Relaxed surfaces of Cu4O3 (I41/amd)

Miller indices refer to the conventional cell with roughly a = 5.8 Å, c = 9.9 Å. A slab's termination, or an adsorbate's site, needn't be the most stable one. Unless it was free, the lattice is the bulk crystal's, which may come from another functional.

A (112) slab with CO added as an adsorbate (1 C, 32 Cu and 25 O atoms), relaxed in r2SCAN with the first 18 atoms held:
58
Lattice="6.416 0 0 0 8.1723 0 0 0 26.9354" pbc="T T F"
O 3.929 7.212 5.942
O 0.687 5.496 6.039
Cu 5.519 6.339 6.011
Cu 2.34 6.329 6.151
Cu 4.303 0.029 7.411
O 5.899 3.131 7.411
Cu 1.041 4.201 7.452
O 2.78 5.019 7.533
Cu 4.412 4.123 7.611
Cu 0.31 7.569 7.593
O 4.522 1.048 8.914
Cu 6.201 2.061 8.943
Cu 3.025 2.09 9.014
O 1.479 3.053 9.031
Cu 3.039 6.11 9.106
O 1.366 7.125 9.078
O 4.719 5.129 9.296
Cu 6.34 5.994 9.424
Cu 4.932 0.022 10.571
O 0.11 1.066 10.566
Cu 1.686 4.063 10.561
Cu 1.706 0.025 10.663
Cu 4.85 4.025 10.725
O 3.321 7.193 10.652
O 1.934 5.07 12.089
Cu 0.408 6.08 12.136
Cu 0.383 2.043 12.187
O 5.073 3.007 12.21
Cu 3.594 6.135 12.22
O 5.316 7.108 12.204
O 2.035 0.98 12.342
Cu 3.561 1.988 12.3
O 0.656 3.102 13.75
Cu 5.494 8.151 13.678
Cu 2.257 4.132 13.783
Cu 5.462 4.096 13.823
O 3.875 5.137 13.828
Cu 2.301 8.132 13.856
O 5.62 1.074 15.115
Cu 4.055 2.028 15.069
Cu 0.892 2.027 15.314
Cu 0.935 6.157 15.341
O 2.565 3.085 15.409
Cu 4.196 6.123 15.443
O 2.501 7.091 15.362
O 5.864 5.103 15.467
Cu 5.973 8.153 16.774
O 1.194 0.856 16.854
Cu 6.194 4.028 16.902
Cu 2.911 0.02 16.977
O 4.491 7.151 16.983
Cu 2.861 2.618 17.183
O 3.314 1.331 18.418
Cu 4.935 2.14 18.378
O 0.082 3.055 18.366
Cu 0.93 1.412 18.819
C 1.106 0.368 20.252
O 1.228 7.905 21.185

A (112) slab with CO added as an adsorbate (1 C, 32 Cu and 25 O atoms), relaxed in r2SCAN with the first 18 atoms held:
58
Lattice="6.416 0 0 0 8.1723 0 0 0 26.9354" pbc="T T F"
O 3.929 7.212 5.942
O 0.687 5.496 6.039
Cu 5.519 6.339 6.011
Cu 2.34 6.329 6.151
Cu 4.303 0.029 7.411
O 5.899 3.131 7.411
Cu 1.041 4.201 7.452
O 2.78 5.019 7.533
Cu 4.412 4.123 7.611
Cu 0.31 7.569 7.593
O 4.522 1.048 8.914
Cu 6.201 2.061 8.943
Cu 3.025 2.09 9.014
O 1.479 3.053 9.031
Cu 3.039 6.11 9.106
O 1.366 7.125 9.078
O 4.719 5.129 9.296
Cu 6.34 5.994 9.424
Cu 4.931 0.025 10.573
O 0.107 1.071 10.568
Cu 1.683 4.064 10.56
O 3.319 7.195 10.65
Cu 1.706 0.032 10.657
Cu 4.855 4.027 10.727
O 1.928 5.068 12.09
Cu 0.404 6.084 12.142
Cu 0.383 2.048 12.193
O 5.085 3.016 12.22
Cu 3.589 6.136 12.216
O 5.312 7.112 12.208
O 2.042 1.003 12.325
Cu 3.569 2.005 12.286
Cu 5.483 8.165 13.675
O 0.668 3.102 13.766
Cu 2.271 4.113 13.777
Cu 5.466 4.104 13.838
O 3.872 5.14 13.821
Cu 2.261 8.139 13.827
O 5.615 1.086 15.113
Cu 0.906 2.03 15.319
Cu 4.09 2.072 15.251
O 2.468 7.122 15.341
Cu 4.171 6.136 15.439
Cu 0.917 6.164 15.37
O 2.589 3.097 15.455
O 5.85 5.11 15.489
Cu 5.884 0.02 16.792
O 1.119 0.866 16.835
Cu 2.843 0.049 16.944
Cu 6.032 4.02 16.944
Cu 3.086 3.907 17.048
O 4.416 7.171 17.004
Cu 1.459 2.101 18.285
Cu 4.689 2.125 18.272
O 3.113 1.281 18.395
O 6.284 2.987 18.407
C 3.231 4.93 18.503
O 3.316 5.491 19.484

A (112) slab with H2O added as an adsorbate (32 Cu, 2 H and 25 O atoms), relaxed in r2SCAN with the first 18 atoms held:
59
Lattice="6.416 0 0 0 8.1723 0 0 0 26.9354" pbc="T T F"
O 3.929 7.212 5.942
O 0.687 5.496 6.039
Cu 5.519 6.339 6.011
Cu 2.34 6.329 6.151
Cu 4.303 0.029 7.411
O 5.899 3.131 7.411
Cu 1.041 4.201 7.452
O 2.78 5.019 7.533
Cu 4.412 4.123 7.611
Cu 0.31 7.569 7.593
O 4.522 1.048 8.914
Cu 6.201 2.061 8.943
Cu 3.025 2.09 9.014
O 1.479 3.053 9.031
Cu 3.039 6.11 9.106
O 1.366 7.125 9.078
O 4.719 5.129 9.296
Cu 6.34 5.994 9.424
Cu 4.932 0.026 10.574
O 0.108 1.07 10.567
Cu 1.681 4.064 10.562
O 3.321 7.196 10.649
Cu 1.707 0.031 10.656
Cu 4.858 4.026 10.726
O 1.926 5.066 12.094
Cu 0.405 6.086 12.143
Cu 0.386 2.044 12.193
O 5.089 3.013 12.217
Cu 3.59 6.136 12.212
O 5.313 7.119 12.213
O 2.045 1.004 12.321
Cu 3.572 2.006 12.284
Cu 5.475 8.167 13.688
O 0.671 3.091 13.768
Cu 2.274 4.108 13.783
Cu 5.476 4.105 13.826
O 3.877 5.139 13.811
Cu 2.285 8.158 13.831
O 5.6 1.067 15.141
Cu 0.893 2.03 15.331
Cu 4.086 2.072 15.268
O 2.507 7.148 15.348
O 5.884 5.14 15.449
Cu 4.196 6.146 15.413
Cu 0.957 6.185 15.357
O 2.581 3.095 15.466
Cu 5.914 0.006 16.849
O 1.129 0.871 16.849
Cu 6.105 4.027 16.885
Cu 2.852 0.065 16.956
Cu 3.089 4.018 16.974
O 4.422 7.135 17.056
H 3.995 6.055 17.951
Cu 4.723 2.119 18.218
Cu 1.517 2.156 18.261
O 3.143 1.282 18.402
O 6.31 3.008 18.365
O 3.553 5.207 18.382
H 4.201 4.822 18.984

A (112) slab with H2O added as an adsorbate (32 Cu, 2 H and 25 O atoms), relaxed in r2SCAN with the first 18 atoms held:
59
Lattice="6.416 0 0 0 8.1723 0 0 0 26.9354" pbc="T T F"
O 3.929 7.212 5.942
O 0.687 5.496 6.039
Cu 5.519 6.339 6.011
Cu 2.34 6.329 6.151
Cu 4.303 0.029 7.411
O 5.899 3.131 7.411
Cu 1.041 4.201 7.452
O 2.78 5.019 7.533
Cu 4.412 4.123 7.611
Cu 0.31 7.569 7.593
O 4.522 1.048 8.914
Cu 6.201 2.061 8.943
Cu 3.025 2.09 9.014
O 1.479 3.053 9.031
Cu 3.039 6.11 9.106
O 1.366 7.125 9.078
O 4.719 5.129 9.296
Cu 6.34 5.994 9.424
Cu 4.93 0.028 10.576
O 0.107 1.07 10.568
Cu 1.677 4.064 10.562
O 3.319 7.198 10.648
Cu 1.704 0.03 10.658
Cu 4.854 4.024 10.725
O 1.918 5.066 12.093
Cu 0.398 6.089 12.145
Cu 0.38 2.039 12.197
O 5.083 3.009 12.215
Cu 3.583 6.137 12.208
O 5.308 7.123 12.218
O 2.039 0.998 12.328
Cu 3.566 2.002 12.288
Cu 5.469 8.165 13.7
O 0.662 3.089 13.77
Cu 2.267 4.102 13.78
Cu 5.471 4.104 13.821
O 3.869 5.134 13.801
Cu 2.287 8.161 13.842
O 5.595 1.046 15.165
Cu 0.882 2.035 15.338
Cu 4.091 2.065 15.276
O 5.881 5.164 15.431
Cu 4.19 6.142 15.393
Cu 0.961 6.203 15.358
O 2.519 7.158 15.367
O 2.583 3.087 15.454
Cu 5.974 0.012 16.925
O 1.149 0.904 16.866
Cu 6.095 4.054 16.878
Cu 2.847 0.085 16.974
Cu 3.08 4.03 16.958
O 4.445 7.142 17.074
H 4.219 6.383 17.752
Cu 4.765 2.129 18.199
Cu 1.569 2.211 18.265
O 6.344 3.025 18.345
O 3.537 5.184 18.299
O 3.179 1.301 18.399
H 4.01 4.765 19.026

A (112) slab (32 Cu and 24 O atoms), relaxed in r2SCAN with the first 18 atoms held:
56
Lattice="6.416 0 0 0 8.1723 0 0 0 26.9354" pbc="T T F"
O 3.929 7.212 5.942
O 0.687 5.496 6.039
Cu 5.519 6.339 6.011
Cu 2.34 6.329 6.151
Cu 4.303 0.029 7.411
O 5.899 3.131 7.411
Cu 1.041 4.201 7.452
O 2.78 5.019 7.533
Cu 4.412 4.123 7.611
Cu 0.31 7.569 7.593
O 4.522 1.048 8.914
Cu 6.201 2.061 8.943
Cu 3.025 2.09 9.014
O 1.479 3.053 9.031
Cu 3.039 6.11 9.106
O 1.366 7.125 9.078
O 4.719 5.129 9.296
Cu 6.34 5.994 9.424
Cu 4.93 0.023 10.57
O 0.105 1.07 10.569
Cu 1.691 4.064 10.558
Cu 1.703 0.028 10.661
Cu 4.843 4.026 10.727
O 3.319 7.194 10.653
O 1.938 5.072 12.085
Cu 0.408 6.073 12.126
Cu 0.373 2.049 12.193
O 5.069 3.018 12.22
Cu 3.595 6.138 12.225
O 5.318 7.1 12.197
O 2.03 0.989 12.335
Cu 3.557 1.998 12.291
Cu 5.536 8.126 13.675
O 0.646 3.11 13.757
Cu 2.267 4.113 13.758
Cu 5.456 4.111 13.85
O 3.868 5.154 13.846
Cu 2.287 8.151 13.858
Cu 4.039 1.921 15.003
O 5.655 1.051 15.11
Cu 0.919 2.033 15.312
O 2.595 3.045 15.347
Cu 0.934 6.187 15.402
O 2.488 7.139 15.384
O 5.87 5.122 15.511
Cu 4.179 6.131 15.482
Cu 5.966 0.028 16.789
Cu 3.634 3.506 16.837
O 1.177 0.932 16.879
Cu 2.915 0.108 16.965
Cu 6.059 4.097 17.016
O 4.476 7.216 17.002
Cu 1.595 2.219 18.274
O 3.249 1.394 18.394
Cu 4.827 2.248 18.415
O 0.007 3.105 18.49
